Relaxed surfaces of SiCu5Au4 (Cmmm)

Miller indices refer to the conventional cell with roughly a = 4.0 Å, b = 17.2 Å, c = 4.0 Å. A slab's termination, or an adsorbate's site, needn't be the most stable one. Unless it was free, the lattice is the bulk crystal's, which may come from another functional.

A (010) slab (8 Au, 10 Cu and 2 Si atoms), relaxed in r2SCAN:
20
Lattice="4.1153 0 0 0 4.1089 0 0 0 28.6754" pbc="T T F"
Au 0 0 7.144
Au 2.058 2.054 7.152
Cu 0 2.054 8.844
Cu 2.058 0 8.85
Si 0 0 10.227
Cu 2.058 2.054 10.226
Cu 0 2.054 11.541
Cu 2.058 0 11.552
Au 0 0 13.294
Au 2.058 2.054 13.263
Au 2.058 0 15.382
Au 0 2.054 15.413
Cu 0 0 17.123
Cu 2.058 2.054 17.134
Si 2.058 0 18.448
Cu 0 2.054 18.449
Cu 0 0 19.825
Cu 2.058 2.054 19.831
Au 2.058 0 21.531
Au 0 2.054 21.523
